Relaxed structures from a DFT study of HI adsorbed on Si-terminated HfSi(210) (axes b < c < a)

They can include metastable forms and reference structures, such as a clean host or a free molecule. Learned potentials proposed many of the starting structures, and made any amorphous part.

A slab (HHf24ISi24), relaxed in rev-vdW-DF2 with the first 20 atoms held:
50
Lattice="11.48 0 0 -4.7718 9.3161 0 0 0 22.5" pbc="T T F"
Si 0.788 1.233 6
Si 4.815 4.577 6
Si -1.598 5.891 6
Si 2.429 9.235 6
Hf 9.566 1.217 6.156
Hf 3.223 2.393 6.156
Hf 7.18 5.875 6.156
Hf 0.837 7.051 6.156
Hf 6.514 2.595 6.669
Hf 0.172 3.771 6.669
Hf 4.129 7.253 6.669
Hf -2.214 8.428 6.669
Si 4.923 0.411 6.825
Si 8.95 3.754 6.825
Si 2.537 5.069 6.825
Si 6.564 8.412 6.825
Si 2.329 3.303 8.543
Si 7.395 4.618 8.543
Si -0.057 7.961 8.543
Si 5.009 9.276 8.543
Hf 0.74 1.108 8.755
Hf 4.686 4.615 8.753
Hf -1.647 5.765 8.767
Hf 2.3 9.272 8.754
Hf 4.026 1.338 9.241
Hf 1.642 5.996 9.244
Hf 9.179 2.484 9.25
Hf 6.795 7.149 9.251
Si 6.451 2.528 9.354
Si 0.08 3.756 9.354
Si 4.064 7.186 9.354
Si -2.307 8.415 9.368
Hf 2.241 3.334 11.182
Hf 7.372 4.524 11.187
Hf -0.145 7.991 11.184
Hf 4.978 9.186 11.184
Si -0.15 2.071 11.332
Si 4.952 3.321 11.349
Si -2.532 6.73 11.349
Si 2.56 7.979 11.356
Hf 6.745 1.244 11.622
Hf -0.796 4.742 11.63
Hf 4.345 5.897 11.621
Hf 1.599 0.092 11.697
Si 6.638 7.176 12.045
Si 4.011 1.196 12.053
Si 9.042 2.542 12.065
Si 1.603 5.845 12.065
I -3.633 9.135 14.634
H 2.177 0.838 15.446

A slab (HHf24ISi24), relaxed in rev-vdW-DF2 with the first 20 atoms held:
50
Lattice="11.48 0 0 -4.7718 9.3161 0 0 0 22.5" pbc="T T F"
Si 0.788 1.233 6
Si 4.815 4.577 6
Si -1.598 5.891 6
Si 2.429 9.235 6
Hf 9.566 1.217 6.156
Hf 3.223 2.393 6.156
Hf 7.18 5.875 6.156
Hf 0.837 7.051 6.156
Hf 6.514 2.595 6.669
Hf 0.172 3.771 6.669
Hf 4.129 7.253 6.669
Hf -2.214 8.428 6.669
Si 4.923 0.411 6.825
Si 8.95 3.754 6.825
Si 2.537 5.069 6.825
Si 6.564 8.412 6.825
Si 2.329 3.303 8.543
Si 7.395 4.618 8.543
Si -0.057 7.961 8.543
Si 5.009 9.276 8.543
Hf 4.686 4.616 8.745
Hf 0.739 1.109 8.763
Hf -1.648 5.766 8.762
Hf 2.299 9.274 8.758
Hf 4.028 1.34 9.241
Hf 1.647 5.997 9.241
Hf 9.178 2.485 9.253
Hf 6.788 7.14 9.253
Si 6.451 2.531 9.356
Si 0.078 3.758 9.35
Si 4.063 7.189 9.373
Si -2.309 8.416 9.351
Hf 2.237 3.336 11.179
Hf 7.373 4.53 11.185
Hf -0.146 7.995 11.181
Hf 4.979 9.198 11.187
Si 4.946 3.325 11.33
Si -0.148 2.078 11.361
Si -2.53 6.737 11.354
Si 2.564 7.982 11.354
Hf 1.598 0.094 11.628
Hf 6.742 1.246 11.622
Hf -0.795 4.746 11.627
Hf 4.36 5.901 11.693
Si 1.59 5.853 12.047
Si 3.997 1.197 12.059
Si 9.037 2.548 12.068
Si 6.667 7.226 12.051
I 4.674 5.862 14.674
H 3.236 5.36 15.332

A slab (HHf24ISi24), relaxed in rev-vdW-DF2 with the first 20 atoms held:
50
Lattice="11.48 0 0 -4.7718 9.3161 0 0 0 22.5" pbc="T T F"
Si 0.788 1.233 6
Si 4.815 4.577 6
Si -1.598 5.891 6
Si 2.429 9.235 6
Hf 9.566 1.217 6.156
Hf 3.223 2.393 6.156
Hf 7.18 5.875 6.156
Hf 0.837 7.051 6.156
Hf 6.514 2.595 6.669
Hf 0.172 3.771 6.669
Hf 4.129 7.253 6.669
Hf -2.214 8.428 6.669
Si 4.923 0.411 6.825
Si 8.95 3.754 6.825
Si 2.537 5.069 6.825
Si 6.564 8.412 6.825
Si 2.329 3.303 8.543
Si 7.395 4.618 8.543
Si -0.057 7.961 8.543
Si 5.009 9.276 8.543
Hf 4.687 4.615 8.745
Hf 0.738 1.108 8.763
Hf -1.647 5.765 8.762
Hf 2.299 9.273 8.759
Hf 4.027 1.34 9.24
Hf 1.649 5.995 9.243
Hf 9.177 2.484 9.253
Hf 6.789 7.141 9.251
Si 6.45 2.53 9.357
Si 0.077 3.757 9.35
Si 4.065 7.188 9.373
Si -2.308 8.416 9.351
Hf 2.233 3.33 11.178
Hf 7.368 4.531 11.187
Hf -0.15 7.997 11.181
Hf 4.981 9.19 11.189
Si 4.943 3.323 11.328
Si 2.56 7.983 11.344
Si -0.153 2.074 11.36
Si -2.534 6.736 11.352
Hf 1.592 0.089 11.628
Hf 6.737 1.243 11.624
Hf -0.804 4.739 11.627
Hf 4.362 5.903 11.693
Si 1.575 5.852 12.043
Si 3.992 1.195 12.059
Si 9.032 2.544 12.069
Si 6.666 7.214 12.057
I 3.875 5.696 14.63
H 5.304 5.963 15.446
